Relaxed structures from a DFT study of O on Si's site at the antiphase boundary on (110) in SiC (F-43m)

They can include metastable forms and reference structures, such as a clean host or a free molecule. Learned potentials proposed many of the starting structures, and made any amorphous part.

A guest at one site (C176OSi175), relaxed in r2SCAN:
352
Lattice="6.1609 -8.7129 0 6.1609 8.7129 0 0 0 34.0665" pbc="T T T"
Si 4.621 -6.329 0.671
Si 7.701 -6.329 0.671
C 6.161 -5.24 0.677
Si 1.541 -1.973 0.671
Si 4.621 -1.973 0.671
Si 7.701 -1.973 0.671
Si 10.782 -1.973 0.671
C 3.081 -0.883 0.678
C 6.161 -0.883 0.678
C 9.242 -0.883 0.678
Si 4.621 2.384 0.671
Si 7.701 2.384 0.671
C 3.081 3.473 0.678
C 6.161 3.473 0.678
C 9.242 3.473 0.678
C 6.161 7.829 0.678
Si 6.161 -8.505 2.221
Si 3.081 -4.148 2.221
Si 6.161 -4.148 2.22
Si 9.241 -4.148 2.221
C 4.621 -3.061 2.204
C 7.701 -3.061 2.204
Si 3.081 0.208 2.221
Si 6.161 0.208 2.221
Si 9.242 0.208 2.221
C 1.54 1.295 2.204
C 4.621 1.296 2.204
C 7.702 1.296 2.204
C 10.782 1.295 2.204
Si 6.161 4.564 2.221
C 4.621 5.652 2.204
C 7.701 5.652 2.204
Si 4.621 -6.328 3.736
Si 7.701 -6.328 3.736
Si 1.541 -1.972 3.737
Si 4.621 -1.971 3.736
Si 7.701 -1.971 3.736
Si 10.782 -1.972 3.737
Si 4.621 2.385 3.737
Si 7.702 2.385 3.737
C 6.161 -5.241 3.77
C 3.081 -0.885 3.772
C 6.161 -0.885 3.772
C 9.242 -0.885 3.772
C 3.08 3.471 3.772
C 6.161 3.471 3.773
C 9.242 3.471 3.772
C 6.161 7.827 3.772
C 4.621 -3.063 5.248
C 7.701 -3.063 5.248
C 1.54 1.293 5.248
C 4.621 1.293 5.25
C 7.702 1.293 5.25
C 10.782 1.293 5.248
C 4.621 5.649 5.249
C 7.702 5.649 5.249
Si 6.161 -8.502 5.323
Si 3.081 -4.145 5.324
Si 6.161 -4.144 5.32
Si 9.241 -4.145 5.324
Si 3.08 0.212 5.323
Si 6.161 0.212 5.324
Si 9.242 0.212 5.323
Si 6.161 4.568 5.324
Si 4.622 -6.338 6.771
Si 7.7 -6.338 6.771
Si 1.541 -1.983 6.773
Si 4.621 -1.981 6.772
Si 7.702 -1.981 6.772
Si 10.782 -1.983 6.773
Si 4.62 2.375 6.774
Si 7.702 2.375 6.774
C 6.161 -5.243 6.897
C 3.08 -0.888 6.902
C 6.161 -0.887 6.904
C 9.242 -0.888 6.902
C 3.08 3.468 6.904
C 6.161 3.468 6.904
C 9.243 3.468 6.904
C 6.161 7.823 6.902
C 6.161 -4.555 8.379
C 3.079 -0.2 8.388
C 6.161 -0.198 8.389
C 9.243 -0.2 8.388
C 3.079 4.156 8.389
C 6.161 4.155 8.39
C 9.243 4.156 8.389
C 6.161 8.508 8.388
Si 4.621 -3.461 8.517
Si 7.701 -3.461 8.517
Si 1.539 0.892 8.517
Si 4.62 0.894 8.519
Si 7.703 0.894 8.519
Si 10.784 0.892 8.517
Si 4.62 5.248 8.519
Si 7.702 5.248 8.519
Si 6.161 -5.653 9.954
C 4.62 -2.378 10.04
C 7.702 -2.378 10.04
Si 3.079 -1.299 9.967
Si 6.161 -1.296 9.969
Si 9.243 -1.299 9.967
C 1.537 1.974 10.039
C 4.619 1.976 10.043
C 7.704 1.976 10.043
C 10.785 1.974 10.039
Si 3.077 3.055 9.969
Si 6.161 3.055 9.969
Si 9.246 3.055 9.969
C 4.62 6.327 10.045
C 7.703 6.327 10.045
Si 6.161 7.406 9.967
C 6.161 -4.556 11.494
C 3.075 -0.199 11.517
C 6.161 -0.195 11.52
C 9.248 -0.199 11.517
C 3.074 4.149 11.523
C 6.161 4.148 11.523
C 9.248 4.149 11.523
C 6.161 8.499 11.519
Si 4.623 -3.467 11.554
Si 7.699 -3.467 11.554
Si 1.535 0.882 11.551
Si 4.618 0.886 11.557
Si 7.705 0.886 11.557
Si 10.788 0.882 11.551
Si 4.617 5.231 11.557
Si 7.705 5.231 11.557
Si 6.161 -5.651 13.052
C 4.612 -2.359 13.079
C 7.71 -2.359 13.079
Si 3.072 -1.291 13.067
Si 6.161 -1.283 13.073
Si 9.25 -1.291 13.067
C 1.531 1.966 13.089
C 4.615 1.973 13.093
C 7.707 1.973 13.093
C 10.791 1.966 13.089
Si 3.07 3.056 13.076
Si 6.161 3.055 13.076
Si 9.253 3.056 13.076
C 4.616 6.313 13.091
C 7.706 6.313 13.091
Si 6.161 7.389 13.063
C 6.161 -4.402 14.404
Si 4.614 -3.446 14.622
Si 7.708 -3.446 14.622
C 3.072 -0.205 14.622
C 6.161 -0.193 14.625
C 9.251 -0.205 14.622
Si 1.513 0.853 14.601
Si 4.609 0.887 14.628
Si 7.713 0.887 14.628
Si 10.809 0.853 14.601
C 3.06 4.148 14.623
C 6.161 4.143 14.623
C 9.262 4.148 14.623
Si 4.614 5.228 14.632
Si 7.708 5.228 14.632
C 6.161 8.464 14.602
O 6.161 -6.111 16.167
C 4.619 -2.373 16.168
C 7.704 -2.373 16.168
Si 3.075 -1.294 16.168
Si 6.161 -1.286 16.168
Si 9.247 -1.294 16.168
C 1.389 1.893 16.168
C 10.934 1.893 16.168
C 4.572 1.974 16.168
C 7.751 1.974 16.168
Si 2.986 3.07 16.168
Si 6.161 3.057 16.168
Si 9.337 3.07 16.168
C 4.617 6.318 16.168
C 7.705 6.318 16.168
Si 6.161 7.397 16.168
Si 4.614 -3.446 17.715
Si 7.708 -3.446 17.715
C 3.072 -0.204 17.714
C 6.161 -0.193 17.711
C 9.251 -0.204 17.714
Si 1.513 0.853 17.735
Si 4.609 0.887 17.707
Si 7.713 0.887 17.708
Si 10.809 0.853 17.735
C 3.06 4.148 17.713
C 6.161 4.143 17.713
C 9.262 4.148 17.713
Si 4.614 5.228 17.704
Si 7.708 5.228 17.704
C 6.161 8.464 17.734
C 6.161 -4.402 17.932
C 1.531 1.966 19.247
C 4.615 1.973 19.242
C 7.707 1.973 19.242
C 10.792 1.966 19.247
C 4.616 6.313 19.245
C 7.706 6.313 19.245
Si 6.161 -5.65 19.284
C 4.612 -2.359 19.257
C 7.711 -2.359 19.257
Si 3.072 -1.29 19.269
Si 6.161 -1.283 19.263
Si 9.25 -1.29 19.269
Si 3.07 3.056 19.259
Si 6.161 3.055 19.26
Si 9.253 3.056 19.259
Si 6.161 7.389 19.272
C 6.161 -4.556 20.842
Si 4.623 -3.467 20.782
Si 7.699 -3.467 20.782
C 3.075 -0.198 20.819
C 6.161 -0.195 20.816
C 9.248 -0.198 20.819
Si 1.534 0.882 20.785
Si 4.618 0.886 20.779
Si 7.705 0.886 20.779
Si 10.788 0.882 20.785
C 3.074 4.15 20.813
C 6.161 4.148 20.813
C 9.248 4.15 20.813
Si 4.617 5.231 20.779
Si 7.705 5.231 20.779
C 6.161 8.499 20.817
C 4.62 -2.377 22.296
C 7.702 -2.377 22.296
C 1.537 1.974 22.297
C 4.619 1.976 22.292
C 7.704 1.976 22.292
C 10.786 1.974 22.297
C 4.62 6.327 22.291
C 7.703 6.327 22.291
Si 6.161 -5.653 22.382
Si 3.079 -1.299 22.368
Si 6.161 -1.296 22.367
Si 9.243 -1.299 22.368
Si 3.077 3.056 22.367
Si 6.161 3.055 22.367
Si 9.246 3.056 22.367
Si 6.161 7.407 22.369
Si 4.621 -3.461 23.819
Si 7.701 -3.461 23.819
Si 1.539 0.892 23.819
Si 4.62 0.894 23.817
Si 7.703 0.894 23.817
Si 10.784 0.892 23.819
Si 4.62 5.248 23.817
Si 7.702 5.248 23.817
C 3.079 -0.2 23.948
C 6.161 -0.198 23.947
C 9.243 -0.2 23.948
C 3.079 4.156 23.947
C 6.161 4.155 23.946
C 9.243 4.156 23.947
C 6.161 8.509 23.948
C 6.161 -4.555 23.957
C 6.161 -5.243 25.439
C 3.08 -0.888 25.434
C 6.161 -0.887 25.432
C 9.242 -0.888 25.434
C 3.08 3.468 25.432
C 6.161 3.468 25.432
C 9.243 3.468 25.432
C 6.161 7.823 25.434
Si 4.622 -6.338 25.565
Si 7.7 -6.338 25.565
Si 1.541 -1.982 25.563
Si 4.621 -1.981 25.564
Si 7.702 -1.981 25.564
Si 10.782 -1.982 25.563
Si 4.62 2.375 25.562
Si 7.702 2.375 25.562
Si 6.161 -8.502 27.013
Si 3.081 -4.145 27.012
Si 6.161 -4.144 27.016
Si 9.241 -4.145 27.012
Si 3.08 0.212 27.013
Si 6.161 0.212 27.012
Si 9.242 0.212 27.013
Si 6.161 4.568 27.012
C 4.621 -3.063 27.088
C 7.701 -3.063 27.088
C 1.54 1.293 27.088
C 4.621 1.293 27.086
C 7.702 1.293 27.086
C 10.782 1.293 27.088
C 4.621 5.649 27.086
C 7.702 5.649 27.086
Si 4.621 -6.328 28.6
Si 7.701 -6.328 28.6
C 6.161 -5.241 28.565
Si 1.541 -1.972 28.599
Si 4.621 -1.971 28.6
Si 7.701 -1.971 28.6
Si 10.782 -1.972 28.599
C 3.081 -0.885 28.564
C 6.161 -0.885 28.564
C 9.242 -0.885 28.564
Si 4.621 2.385 28.599
Si 7.702 2.385 28.599
C 3.08 3.471 28.563
C 6.161 3.471 28.563
C 9.242 3.471 28.563
C 6.161 7.827 28.564
Si 6.161 -8.505 30.115
Si 3.081 -4.148 30.115
Si 6.161 -4.148 30.116
Si 9.241 -4.148 30.115
C 4.621 -3.061 30.132
C 7.701 -3.061 30.132
Si 3.081 0.208 30.115
Si 6.161 0.208 30.115
Si 9.242 0.208 30.115
C 1.54 1.295 30.132
C 4.621 1.296 30.132
C 7.702 1.296 30.132
C 10.782 1.295 30.132
Si 6.161 4.564 30.115
C 4.621 5.652 30.132
C 7.701 5.652 30.132
Si 4.621 -6.329 31.665
Si 7.701 -6.329 31.665
C 6.161 -5.24 31.659
Si 1.541 -1.973 31.665
Si 4.621 -1.973 31.665
Si 7.701 -1.973 31.665
Si 10.782 -1.973 31.665
C 3.081 -0.883 31.658
C 6.161 -0.883 31.658
C 9.242 -0.883 31.658
Si 4.621 2.384 31.665
Si 7.701 2.384 31.665
C 3.081 3.473 31.658
C 6.161 3.473 31.658
C 9.242 3.473 31.658
C 6.161 7.829 31.658
Si 6.161 -8.506 33.201
Si 3.081 -4.15 33.201
Si 6.161 -4.149 33.201
Si 9.242 -4.15 33.201
C 4.621 -3.061 33.201
C 7.701 -3.061 33.201
Si 3.081 0.207 33.201
Si 6.161 0.207 33.201
Si 9.242 0.207 33.201
C 1.54 1.295 33.201
C 4.621 1.295 33.201
C 7.701 1.295 33.201
C 10.782 1.295 33.201
Si 6.161 4.563 33.201
C 4.621 5.652 33.201
C 7.701 5.652 33.201
